Relaxed structures: SrTa on amorphous ZrO2

The learned potential PET-MAD made the oxide and the electrode by melting and quenching. DFT then relaxed the atoms toward forces of 0.1 eV/Å.

A periodic stack of oxide and electrode (O84Sr17Ta16Zr42), relaxed in r2SCAN:
159
Lattice="10.5 0 0 0 10.5 0 0 0 25.0863" pbc="T T T"
O 4.628 10.027 0.057
Zr 7.823 2.362 0.215
Zr 3.992 8.089 0.164
O 0.638 0.504 0.285
O 9.216 3.984 0.253
Zr 1.549 5.54 0.331
O 5.87 1.663 0.632
Zr 1.977 2.071 0.572
O 8.393 0.433 0.723
O 6.768 8.357 0.704
O 4.856 6.189 0.909
O 6.736 4.214 0.978
O 8.209 6.421 1.232
O 2.333 7.197 1.257
Zr 4.881 3.659 1.514
O 2.538 4.16 1.638
O 3.3 1.153 1.804
O 9.406 8.893 1.828
Zr 5.128 0.17 1.968
O 0.273 5.622 2.027
Zr 9.922 0.491 2.101
Zr 8.846 4.719 2.142
O 8.621 2.391 2.245
O 4.314 8.637 2.233
O 0.939 1.938 2.448
Zr 7.578 8.113 2.696
O 5.412 2.227 2.902
Zr 0.506 7.683 2.903
Zr 4.102 6.74 3.042
O 1.09 9.723 2.959
O 6.724 10.029 3.015
O 6.238 6.734 3.116
O 4.603 4.635 3.383
Zr 2.273 0.746 3.607
Zr 1.435 4.278 3.554
O 9.132 7.02 3.665
O 7.471 4.283 3.798
O 2.096 6.465 3.835
O 10.025 3.909 3.91
O 4.252 0.17 4.17
O 9.525 0.765 4.216
O 2.725 2.768 4.233
Zr 8.409 2.515 4.349
Zr 4.75 2.791 4.701
Zr 6.362 5.657 4.864
O 7.387 8.559 4.92
O 4.583 6.748 5.056
Zr 6.074 10.083 5.094
O 6.666 1.521 5.229
O 1.582 0.689 5.568
Zr 9.178 7.649 5.67
O 5.577 4.142 6.045
Zr 1.937 6.776 6.011
O 7.81 6.11 6.208
O 2.654 8.626 6.164
Zr 10.185 0.694 6.282
O 9.1 2.425 6.304
O 4.07 1.82 6.41
O 9.404 9.447 6.709
Zr 3.166 10.426 6.764
O 0.052 6.828 7
O 5.249 9.949 6.952
Sr 2.421 3.404 7.113
Sr 9.278 4.627 7.585
O 2.779 5.786 7.557
Sr 6.172 2.046 7.743
Sr 5.227 5.911 7.967
Sr 10.057 8.542 8.927
Sr 5.123 9.439 9.562
Sr 2.079 5.806 9.937
Sr 1.753 1.333 10.287
Ta 4.864 3.698 10.799
Ta 7.463 4.993 10.976
Ta 7.503 2.397 11.187
Ta 9.915 3.703 11.192
Ta 7.287 7.639 11.155
Ta 8.123 10.246 11.398
Ta 5.059 6.2 11.839
Ta 5.157 1.329 11.992
Ta 9.575 6.338 12.216
Sr 1.654 8.826 12.838
Ta 9.638 1.381 12.957
Ta 6.01 9.229 12.975
Ta 5.846 3.883 13.31
Sr 1.968 3.918 13.395
Ta 8.66 3.922 13.543
Ta 7.28 6.483 13.654
Ta 8.595 9.026 13.664
Ta 7.1 1.303 13.848
Sr 3.907 0.641 14.93
Sr 3.955 6.76 15.859
Sr 9.402 1.497 16.533
Sr 6.895 9.007 16.549
Sr 6.809 4.579 16.832
Sr 10.022 6.837 16.774
Sr 2.881 2.766 17.773
O 7.76 0.211 18.02
O 7.917 2.831 18.029
O 5.311 6.444 18.056
O 8.393 8.095 18.336
O 8.854 5.338 18.441
O 5.144 3.399 18.537
Zr 6.364 1.64 18.693
O 2.778 4.813 18.838
O 0.843 7.028 18.901
O 5.11 0.062 19.215
Zr 4.742 8.492 19.317
O 0.386 10.116 19.259
O 0.27 3.45 19.437
Zr 4.647 5.229 19.497
Zr 8.85 9.792 19.51
Zr 8.697 3.599 19.733
O 2.599 1.705 19.829
Zr 8.133 6.673 19.825
Zr 1.075 5.293 19.886
Zr 1.692 8.664 19.902
O 9.222 1.459 20.1
O 6.919 4.904 20.243
O 3.493 7.04 20.182
O 6.364 7.626 20.469
Zr 0.752 1.437 20.638
O 6.757 2.254 20.559
Zr 3.868 0.408 20.856
O 9.121 8.161 20.877
O 7.432 10.151 20.896
O 9.655 5.618 21.06
O 2.023 10.31 21.479
O 2.045 5.228 21.614
O 4.556 5.011 21.666
O 1.288 7.71 21.725
O 8.585 3.355 21.837
Zr 6.247 3.817 22.002
Zr 8.219 1.194 22.099
O 1.027 2.881 22.101
O 10.203 0.348 22.176
O 4.304 2.479 22.166
Zr 6.375 8.788 22.226
Zr 3.258 6.962 22.283
O 5.087 10.419 22.447
Zr 9.92 7.223 22.545
Zr 2.857 3.763 22.842
Zr 9.989 3.803 23.327
O 6.672 2.205 23.351
O 6.907 4.97 23.441
O 7.926 7.52 23.435
O 7.546 10.142 23.416
O 5.115 7.523 23.476
Zr 1.236 10.092 23.485
O 9.204 2.019 23.848
O 2.638 8.549 23.775
O 2.651 1.085 23.915
O 2.967 5.691 23.923
O 0.031 5.787 23.874
Zr 4.82 1.268 23.956
O 10.276 8.681 23.981
O 1.325 3.617 24.438
O 3.937 3.119 24.756
Zr 8.447 9.099 24.861
Zr 6.69 6.227 24.965

A periodic stack of oxide and electrode (O84Sr17Ta16Zr42), relaxed in r2SCAN:
159
Lattice="10.5 0 0 0 10.5 0 0 0 25.8629" pbc="T T T"
O 4.576 2.361 0.146
Zr 6.794 5.456 0.415
Zr 8.752 9.026 0.388
O 2.583 0.594 0.476
Zr 3.561 7.236 0.535
O 4.821 8.874 0.705
O 8.539 2.419 0.752
O 0.974 2.86 0.774
Zr 9.825 4.104 0.815
Zr 6.49 2.116 1.103
O 2.007 8.404 1.145
O 10.467 10.459 1.105
O 5.059 6.124 1.363
O 9.826 7.614 1.412
O 7.258 7.713 1.392
O 7.841 10.274 1.641
O 5.322 0.562 1.754
O 6.11 3.969 1.88
O 8.276 5.135 1.977
O 0.651 5.127 2.086
O 3.142 3.741 2.187
Zr 2.013 10.205 2.304
Zr 9.383 1.182 2.431
Zr 6.099 9.248 2.415
Zr 0.999 7.112 2.512
O 3.04 6.733 2.744
O 9.709 3.196 2.884
Zr 4.435 5.029 2.983
Zr 8.46 6.954 2.963
O 0.932 1.309 3.057
O 7.33 1.927 3.078
Zr 1.363 3.291 3.18
O 0.765 9.072 3.406
Zr 7.606 3.921 3.692
O 3.395 9.679 3.714
O 5.529 7.743 3.798
O 8.013 8.667 3.912
O 10.165 6.972 4.058
O 9.202 0.404 4.281
O 5.964 10.303 4.282
O 5.708 4.301 4.406
O 2.832 1.925 4.588
O 7.856 5.793 4.565
O 3.483 5.5 4.849
Zr 3.644 7.67 4.785
Zr 9.963 9.058 4.975
Zr 7.363 1.127 5.082
O 1.105 3.787 5.102
Zr 4.144 0.597 5.277
O 8.151 2.961 5.404
Zr 6.612 8.561 5.546
O 1.766 7.5 5.698
Zr 1.242 1.718 6.087
O 5.599 1.755 6.078
O 4.455 9.059 6.2
Zr 5.005 5.056 6.346
Zr 1.75 5.494 6.308
O 8.78 7.913 6.324
O 0.416 10.286 6.251
Zr 8.55 5.902 6.533
O 7.552 10.242 6.532
O 2.867 0.774 6.911
O 6.974 4.643 7.145
O 10.362 5.405 7.106
O 3.25 4.373 7.309
Sr 2.071 9.05 7.691
O 0.928 2.584 7.768
Ta 5.033 7.582 7.76
Sr 7.081 2.444 7.995
Sr 8.239 8.917 8.541
Sr 3.203 2.325 8.787
Ta 6.578 5.79 8.865
Ta 3.59 5.691 8.976
Sr 10.487 4.339 9.286
Ta 4.907 7.323 10.574
Ta 5.4 4.604 10.746
Sr 5.683 0.172 11.327
Sr 1.387 8.512 11.708
Sr 7.798 6.891 11.999
Sr 2.694 5.282 12.371
Sr 2.376 1.575 12.934
Sr 9.743 4.354 13.974
Sr 8.741 10.394 14.161
Sr 5.417 3.822 14.542
Sr 4.704 8.183 14.522
Ta 1.468 9.456 15.373
Ta 0.546 1.793 15.571
Ta 1.857 6.695 15.633
Ta 2.229 4.091 15.925
Ta 2.869 1.111 16.474
Sr 6.039 0.141 17.489
Ta 4.011 5.968 17.534
Sr 8.078 3.592 17.551
Ta 2.427 8.597 17.637
Ta 0.371 0.162 17.691
Ta 4.047 3.132 17.943
Sr 8.945 7.757 18.047
Ta 1.192 2.758 18.142
O 5.938 2.497 18.271
Ta 1.596 5.695 18.269
O 9.19 10.169 18.56
O 0.08 4.32 18.909
O 4.235 9.306 19.097
O 7.993 5.459 19.283
O 1.012 7.497 19.266
Zr 2.845 0.517 19.491
O 4.767 6.362 19.47
O 6.916 8.13 19.635
O 8.116 2.808 19.938
O 7.096 0.521 19.966
Zr 3.172 7.678 20.143
Zr 9.184 0.937 20.267
Zr 6.012 2.362 20.423
Zr 3.614 4.622 20.417
Zr 6.596 6.298 20.381
Zr 9.36 4.306 20.501
Zr 5.778 9.606 20.585
O 4.64 0.853 20.811
O 5.782 4.365 20.937
O 0.001 2.546 21.121
O 2.181 9.537 21.067
O 9.754 6.247 21.213
Zr 0.34 7.958 21.19
O 9.681 9.593 21.191
O 4.59 8.343 21.754
O 2.203 4.268 21.932
O 2.031 7.316 22.156
O 4.357 5.856 22.267
O 6.888 9.193 22.291
O 8.528 1.034 22.431
O 7.107 6.322 22.467
O 6.418 2.671 22.645
O 9.013 4.126 22.595
Zr 0.619 3.309 22.892
Zr 2.85 9.172 22.974
Zr 8.703 9.574 23.046
Zr 5.725 4.547 23.189
O 9.941 7.902 23.19
Zr 9.191 6.016 23.405
Zr 2.693 5.726 23.498
Zr 5.777 7.96 23.543
O 0.614 5.236 23.739
O 4.588 9.832 23.905
O 1.447 10.19 23.89
Zr 7.859 2.128 24.023
O 3.979 4.147 24.103
O 1.951 2.426 24.245
O 3.486 7.582 24.305
O 9.92 2.526 24.455
O 7.619 8.42 24.594
O 5.829 6.263 24.688
O 9.283 10.47 24.779
O 6.808 3.809 25.008
Zr 0.672 0.973 25.233
O 6.579 0.986 25.158
O 8.832 5.488 25.366
Zr 4.535 0.297 25.682
O 2.601 5.503 25.696
Zr 2.921 3.419 25.809
